Relaxed structures: Fm-3m TiN(100) on Cmcm TaB(010)

9 cells of TiN(100) on 8 of TaB(010), with [01-1] along [101]; the film is strained by +3.1% and −0.8% in the plane and −0.2% along its normal. The learned potential PET-MAD placed the film on the substrate, for up to three pairs of terminations. DFT then relaxed up to 6 Å on each side of the interface, with the rest of the substrate held and the rest of the film rigid, and the same atoms of each slab alone.

The interface (48 B, 54 N, 48 Ta and 54 Ti atoms), relaxed in r2SCAN+rVV10:
204
Lattice="6.3006 6.5457 0 -6.3006 6.5457 0 0 0 38.4" pbc="T T F"
Ta -2.365 3.272 7.214
Ta 0.785 3.272 7.214
Ta -5.516 6.545 7.214
Ta -2.365 6.545 7.214
Ta 0.785 6.545 7.214
Ta 3.935 6.545 7.214
Ta -2.365 9.818 7.214
Ta 0.785 9.818 7.214
B -0.789 1.633 7.971
B -3.939 4.906 7.971
B -0.789 4.906 7.971
B 2.361 4.906 7.971
B -3.939 8.179 7.971
B -0.789 8.179 7.971
B 2.361 8.179 7.971
B -0.789 11.451 7.971
B 0.786 1.635 8.948
B -2.364 4.908 8.948
B 0.786 4.908 8.948
B 3.937 4.908 8.948
B -2.364 8.181 8.948
B 0.786 8.181 8.948
B 3.937 8.181 8.948
B 0.786 11.453 8.948
Ta -0.787 3.271 9.708
Ta 2.364 3.271 9.708
Ta -3.937 6.544 9.708
Ta -0.787 6.544 9.708
Ta 2.364 6.544 9.708
Ta 5.514 6.544 9.708
Ta -0.787 9.816 9.708
Ta 2.364 9.816 9.708
Ta 0.788 1.637 11.514
Ta -2.362 4.91 11.514
Ta 0.788 4.91 11.514
Ta 3.938 4.91 11.514
Ta -2.362 8.183 11.514
Ta 0.788 8.183 11.514
Ta 3.938 8.183 11.514
Ta 0.788 11.456 11.514
B -0.788 3.273 12.242
B 2.363 3.273 12.242
B -3.938 6.546 12.242
B -0.788 6.546 12.242
B 2.363 6.546 12.242
B 5.513 6.546 12.242
B -0.788 9.819 12.242
B 2.363 9.819 12.242
B -2.363 3.273 13.287
B 0.788 3.273 13.287
B -5.513 6.546 13.287
B -2.363 6.546 13.287
B 0.788 6.546 13.287
B 3.938 6.546 13.287
B -2.363 9.819 13.287
B 0.788 9.819 13.287
Ta -0.791 1.635 14.014
Ta -3.937 4.904 14.023
Ta -0.788 4.913 14.022
Ta 2.363 4.913 14.022
Ta -3.934 8.181 14.014
Ta -0.785 8.182 14.03
Ta 2.361 8.182 14.03
Ta -0.787 11.45 14.023
Ta 0.788 3.274 15.813
Ta -5.513 6.537 15.817
Ta -2.371 3.276 15.859
Ta -2.356 6.54 15.864
Ta 3.932 6.54 15.864
Ta 0.788 6.552 15.873
Ta -2.354 9.821 15.859
Ta 0.788 9.81 15.877
B -0.801 1.632 16.546
B -3.923 8.177 16.546
B -0.787 4.897 16.647
B 2.362 4.897 16.647
B -3.939 4.919 16.653
B -0.781 8.181 16.657
B 2.357 8.181 16.657
B -0.786 11.464 16.653
B 0.788 1.629 17.473
B -2.36 4.906 17.61
B 0.788 4.906 17.587
B 3.936 4.906 17.61
B -2.369 8.181 17.585
B 3.945 8.181 17.585
B 0.788 11.456 17.597
B 0.788 8.179 17.652
Ta -0.662 3.167 18.382
Ta 2.238 3.168 18.381
Ta -0.832 6.481 18.45
Ta 2.408 6.481 18.45
Ta -4.05 6.658 18.41
Ta 5.626 6.659 18.41
Ta -0.848 9.869 18.451
Ta 2.423 9.869 18.451
N -1.256 1.537 20.448
N 0.79 3.658 20.356
N -5.511 6.009 20.439
N -3.464 8.082 20.451
N -3.455 3.695 20.596
N -1.27 5.974 20.591
N 2.85 5.974 20.591
N -1.265 10.24 20.596
Ti 0.79 1.578 20.694
Ti -1.395 3.834 20.793
Ti 2.975 3.833 20.792
Ti -3.34 5.824 20.785
Ti 0.79 5.84 20.752
Ti 4.92 5.823 20.785
Ti -1.321 8.115 20.793
N 0.79 8.114 20.837
Ti 2.901 8.115 20.792
Ti 0.79 10.281 20.796
N 0.79 1.558 22.725
Ti -5.51 6 22.748
Ti -1.282 1.55 22.762
Ti -3.418 3.706 22.787
N -1.3 3.73 22.79
Ti 0.79 3.672 22.761
N 2.88 3.73 22.79
N -3.421 5.918 22.788
Ti -1.298 5.948 22.783
N 0.79 5.903 22.794
Ti 2.878 5.949 22.783
N 5.002 5.918 22.788
Ti -3.439 8.095 22.762
N -1.309 8.096 22.796
Ti 0.791 8.068 22.804
N 2.889 8.096 22.796
Ti -1.303 10.252 22.787
N 0.79 10.284 22.808
Ti 0.79 1.55 24.835
N -1.308 1.547 24.871
N -3.409 3.728 24.888
Ti -1.31 3.748 24.856
N 0.79 3.724 24.872
Ti 2.89 3.748 24.856
N -5.51 5.923 24.871
Ti -3.412 5.89 24.857
N -1.312 5.918 24.884
Ti 0.79 5.896 24.878
N 2.892 5.918 24.884
Ti 4.993 5.89 24.857
N -3.412 8.093 24.871
Ti -1.314 8.101 24.871
N 0.79 8.094 24.911
Ti 2.895 8.101 24.871
N -1.311 10.273 24.888
Ti 0.79 10.296 24.877
Ti -1.31 1.55 26.982
N 0.791 1.549 26.954
Ti -3.411 3.732 26.982
N -1.309 3.731 26.954
Ti 0.79 3.732 26.982
N 2.891 3.731 26.954
Ti -5.511 5.914 26.982
N -3.409 5.913 26.954
Ti -1.31 5.914 26.982
N 0.791 5.913 26.954
Ti 2.89 5.914 26.982
N 4.992 5.913 26.954
Ti -3.411 8.096 26.982
N -1.309 8.095 26.954
Ti 0.79 8.096 26.982
N 2.891 8.095 26.954
Ti -1.31 10.277 26.982
N 0.791 10.277 26.954
N -1.31 1.548 29.076
Ti 0.789 1.548 29.056
N -3.41 3.73 29.076
Ti -1.311 3.73 29.056
N 0.791 3.73 29.076
Ti 2.889 3.73 29.056
N -5.51 5.912 29.076
Ti -3.411 5.912 29.056
N -1.31 5.912 29.076
Ti 0.789 5.912 29.056
N 2.891 5.912 29.076
Ti 4.99 5.912 29.056
N -3.41 8.094 29.076
Ti -1.311 8.094 29.056
N 0.791 8.094 29.076
Ti 2.889 8.094 29.056
N -1.309 10.275 29.076
Ti 0.789 10.276 29.056
Ti -1.309 1.547 31.046
Ti -3.409 3.729 31.046
Ti 0.791 3.729 31.046
Ti -5.509 5.911 31.046
Ti -1.309 5.911 31.046
Ti 2.891 5.911 31.046
Ti -3.409 8.092 31.046
Ti 0.791 8.092 31.046
Ti -1.309 10.274 31.046
N 0.792 1.551 31.218
N -1.308 3.732 31.218
N 2.892 3.732 31.218
N -3.408 5.914 31.218
N 0.792 5.914 31.218
N 4.992 5.914 31.218
N -1.308 8.096 31.218
N 2.892 8.096 31.218
N 0.792 10.278 31.218

The strained slab of Fm-3m TiN(100) alone (54 N and 54 Ti atoms), relaxed in r2SCAN+rVV10:
108
Lattice="6.3006 6.5457 0 -6.3006 6.5457 0 0 0 24" pbc="T T F"
N -1.307 1.52 6.723
N -3.407 3.702 6.723
N 0.794 3.702 6.723
N -5.507 5.884 6.723
N -1.307 5.884 6.723
N 2.893 5.884 6.723
N -3.407 8.066 6.723
N 0.793 8.066 6.723
N -1.307 10.248 6.723
Ti 0.793 1.52 6.886
Ti -1.307 3.702 6.886
Ti 2.893 3.702 6.886
Ti -3.407 5.884 6.886
Ti 0.793 5.884 6.886
Ti 4.994 5.884 6.886
Ti -1.307 8.066 6.886
Ti 2.894 8.066 6.886
Ti 0.793 10.248 6.886
N 0.794 1.52 8.845
N -1.307 3.702 8.845
N 2.893 3.702 8.845
N -3.407 5.884 8.845
N 0.793 5.884 8.845
N 4.994 5.884 8.845
N -1.307 8.066 8.845
N 2.893 8.066 8.845
N 0.793 10.248 8.845
Ti -1.307 1.52 8.902
Ti -3.407 3.702 8.902
Ti 0.793 3.702 8.902
Ti -5.507 5.884 8.902
Ti -1.307 5.884 8.902
Ti 2.894 5.884 8.902
Ti -3.407 8.066 8.902
Ti 0.793 8.066 8.902
Ti -1.307 10.248 8.902
Ti 0.794 1.52 10.943
Ti -1.307 3.702 10.943
Ti 2.894 3.702 10.943
Ti -3.407 5.884 10.943
Ti 0.794 5.884 10.943
Ti 4.994 5.884 10.943
Ti -1.307 8.066 10.943
Ti 2.894 8.066 10.943
Ti 0.794 10.248 10.943
N -1.306 1.521 10.985
N -3.407 3.702 10.985
N 0.794 3.702 10.985
N -5.507 5.884 10.985
N -1.307 5.884 10.985
N 2.894 5.884 10.985
N -3.407 8.066 10.985
N 0.794 8.066 10.985
N -1.307 10.248 10.985
N 0.795 1.52 13.041
N -1.306 3.702 13.041
N 2.895 3.702 13.041
N -3.406 5.884 13.041
N 0.795 5.884 13.041
N 4.995 5.884 13.041
N -1.306 8.066 13.041
N 2.895 8.066 13.041
N 0.795 10.248 13.041
Ti -1.307 1.521 13.068
Ti -3.407 3.702 13.068
Ti 0.793 3.702 13.068
Ti -5.508 5.884 13.068
Ti -1.307 5.884 13.068
Ti 2.893 5.884 13.068
Ti -3.407 8.066 13.068
Ti 0.793 8.066 13.068
Ti -1.307 10.248 13.068
Ti 0.792 1.519 15.143
Ti -1.308 3.701 15.143
Ti 2.893 3.701 15.143
Ti -3.408 5.883 15.143
Ti 0.793 5.883 15.143
Ti 4.993 5.883 15.143
Ti -1.308 8.065 15.143
Ti 2.893 8.065 15.143
Ti 0.792 10.247 15.143
N -1.306 1.519 15.162
N -3.406 3.7 15.162
N 0.794 3.7 15.162
N -5.507 5.882 15.162
N -1.306 5.882 15.162
N 2.894 5.882 15.162
N -3.406 8.064 15.162
N 0.794 8.064 15.162
N -1.306 10.246 15.162
Ti -1.306 1.517 17.133
Ti -3.406 3.699 17.133
Ti 0.794 3.699 17.133
Ti -5.506 5.881 17.133
Ti -1.306 5.881 17.133
Ti 2.895 5.881 17.133
Ti -3.406 8.063 17.133
Ti 0.794 8.063 17.133
Ti -1.306 10.245 17.133
N 0.795 1.521 17.304
N -1.305 3.703 17.304
N 2.895 3.703 17.304
N -3.405 5.885 17.304
N 0.795 5.885 17.304
N 4.996 5.885 17.304
N -1.305 8.067 17.304
N 2.896 8.067 17.304
N 0.795 10.249 17.304

The interface (48 B, 54 N, 48 Ta and 54 Ti atoms), relaxed in r2SCAN+rVV10:
204
Lattice="6.3006 6.5457 0 -6.3006 6.5457 0 0 0 38.4" pbc="T T F"
B -2.359 3.272 7.124
B 0.791 3.272 7.124
B -5.51 6.545 7.124
B -2.359 6.545 7.124
B 0.791 6.545 7.124
B 3.941 6.545 7.124
B -2.36 9.818 7.124
B 0.791 9.818 7.124
Ta -0.784 1.635 7.499
Ta -3.935 4.908 7.499
Ta -0.784 4.908 7.499
Ta 2.366 4.908 7.499
Ta -3.935 8.181 7.499
Ta -0.784 8.181 7.499
Ta 2.366 8.181 7.499
Ta -0.784 11.454 7.499
Ta -2.362 3.272 9.403
Ta 0.788 3.272 9.403
Ta -5.512 6.545 9.403
Ta -2.362 6.545 9.403
Ta 0.788 6.545 9.403
Ta 3.939 6.545 9.403
Ta -2.362 9.817 9.403
Ta 0.788 9.817 9.403
B -0.788 1.635 10.081
B -3.938 4.908 10.081
B -0.788 4.908 10.081
B 2.363 4.908 10.081
B -3.938 8.181 10.081
B -0.788 8.181 10.081
B 2.363 8.181 10.081
B -0.788 11.454 10.081
B 0.787 1.636 11.164
B -2.363 4.909 11.164
B 0.787 4.909 11.164
B 3.938 4.909 11.164
B -2.363 8.182 11.164
B 0.787 8.182 11.164
B 3.938 8.182 11.164
B 0.787 11.455 11.164
Ta -0.788 3.273 11.883
Ta 2.363 3.273 11.883
Ta -3.938 6.546 11.883
Ta -0.788 6.546 11.883
Ta 2.363 6.546 11.883
Ta 5.513 6.546 11.883
Ta -0.788 9.819 11.883
Ta 2.363 9.819 11.883
Ta 0.779 1.642 13.698
Ta -2.357 4.904 13.716
Ta 0.773 4.907 13.696
Ta 3.934 4.922 13.665
Ta -2.365 8.165 13.672
Ta 0.796 8.178 13.686
Ta 3.945 8.199 13.698
Ta 0.802 11.462 13.688
B 2.358 3.269 14.389
B -3.932 6.528 14.443
B -0.788 6.519 14.444
B 2.366 6.559 14.415
B 5.51 6.578 14.422
B -0.785 9.814 14.364
B -0.789 3.28 14.494
B 2.368 9.834 14.452
B -2.358 3.278 15.491
B 0.773 3.275 15.521
B -2.361 6.538 15.516
B 0.788 6.545 15.519
B -5.507 6.552 15.501
B 3.937 6.559 15.509
B -2.369 9.816 15.451
B 0.805 9.82 15.504
Ta -0.793 8.171 16.149
Ta -0.784 11.461 16.112
Ta 2.351 4.907 16.158
Ta -3.938 8.181 16.176
Ta 2.382 8.2 16.218
Ta -0.792 1.649 16.284
Ta -3.922 4.91 16.29
Ta -0.793 4.904 16.316
Ta -2.338 9.845 17.866
Ta -5.528 6.531 17.996
Ta 0.725 9.806 18.033
Ta 3.931 6.469 18.076
Ta 0.826 6.604 18.089
Ta 0.856 3.26 18.273
Ta -2.374 6.634 18.29
B 2.365 4.904 18.407
B -3.924 8.206 18.449
B -0.793 8.2 18.408
B -0.788 11.442 18.352
Ta -2.379 3.282 18.493
B 2.379 8.202 18.555
B -4.155 4.955 19.112
B -0.715 1.418 19.161
B -0.668 5.035 19.275
Ti -0.579 11.599 20.548
N -0.492 0.984 20.631
Ti 1.725 5.21 20.61
N -4.654 5.256 20.569
Ti -4.6 7.611 20.585
N -2.54 3.13 20.708
N 1.543 3.132 20.662
N 3.741 5.351 20.704
N -2.547 7.327 20.669
N 1.549 7.369 20.738
Ti -0.488 7.583 20.683
Ti 3.627 7.571 20.682
Ti -2.648 9.522 20.742
Ti 1.7 9.536 20.68
N -0.441 9.606 20.698
Ti -0.498 3.117 20.767
Ti -2.56 5.22 20.77
N -0.468 5.256 20.769
Ti -0.462 0.849 22.707
Ti -4.7 5.307 22.711
N -4.679 7.458 22.729
N -2.572 9.625 22.739
N -0.475 11.803 22.709
Ti -2.586 3.097 22.804
N -0.48 3.078 22.818
Ti 1.601 3.113 22.8
N -2.584 5.258 22.814
Ti -0.461 5.286 22.792
N 1.635 5.254 22.767
Ti 3.745 5.319 22.778
Ti -2.587 7.375 22.787
Ti 1.597 7.365 22.803
N -0.485 7.463 22.777
N 3.721 7.459 22.769
N 1.619 9.627 22.773
Ti -0.449 9.668 22.796
Ti -2.578 9.615 24.847
N -0.478 0.887 24.85
N -2.581 3.087 24.89
Ti -0.464 3.057 24.89
N 1.629 3.087 24.888
Ti 1.637 5.245 24.884
N -4.679 5.275 24.854
Ti -2.592 5.252 24.879
N -0.479 5.271 24.884
N 3.725 5.269 24.884
N -2.583 7.439 24.881
N 1.629 7.437 24.894
Ti -4.687 7.481 24.871
Ti -0.472 7.504 24.873
Ti 3.723 7.476 24.874
N -0.484 9.639 24.893
Ti 1.609 9.614 24.881
Ti -0.472 11.788 24.858
Ti -0.478 0.903 26.986
Ti -2.578 3.085 26.986
N -0.476 3.084 26.958
Ti 1.622 3.085 26.986
Ti -4.678 5.266 26.986
N -2.577 5.266 26.958
Ti -0.478 5.266 26.986
N 1.624 5.266 26.958
Ti 3.722 5.266 26.986
N -4.677 7.448 26.958
Ti -2.578 7.448 26.986
N -0.476 7.448 26.958
Ti 1.622 7.448 26.986
N 3.724 7.448 26.958
N -2.577 9.63 26.958
Ti -0.478 9.63 26.986
N 1.624 9.63 26.958
N -0.476 11.812 26.958
N -0.477 0.901 29.08
N -2.577 3.083 29.08
Ti -0.478 3.083 29.06
N 1.623 3.083 29.08
N -4.677 5.264 29.08
Ti -2.579 5.265 29.06
N -0.477 5.264 29.08
Ti 1.622 5.265 29.06
N 3.723 5.264 29.08
Ti -4.679 7.447 29.06
N -2.577 7.446 29.08
Ti -0.478 7.447 29.06
N 1.623 7.446 29.08
Ti 3.722 7.447 29.06
Ti -2.579 9.629 29.06
N -0.477 9.628 29.08
Ti 1.622 9.629 29.06
Ti -0.478 11.811 29.06
Ti -0.476 0.899 31.05
Ti -2.577 3.081 31.05
Ti 1.624 3.081 31.05
Ti -4.677 5.263 31.05
Ti -0.476 5.263 31.05
Ti 3.724 5.263 31.05
Ti -2.577 7.445 31.05
Ti 1.624 7.445 31.05
Ti -0.477 9.627 31.05
N -0.476 3.085 31.221
N -2.576 5.267 31.221
N 1.625 5.267 31.221
N -4.676 7.449 31.221
N -0.476 7.449 31.221
N 3.725 7.449 31.221
N -2.576 9.631 31.221
N 1.625 9.631 31.221
N -0.476 11.813 31.221
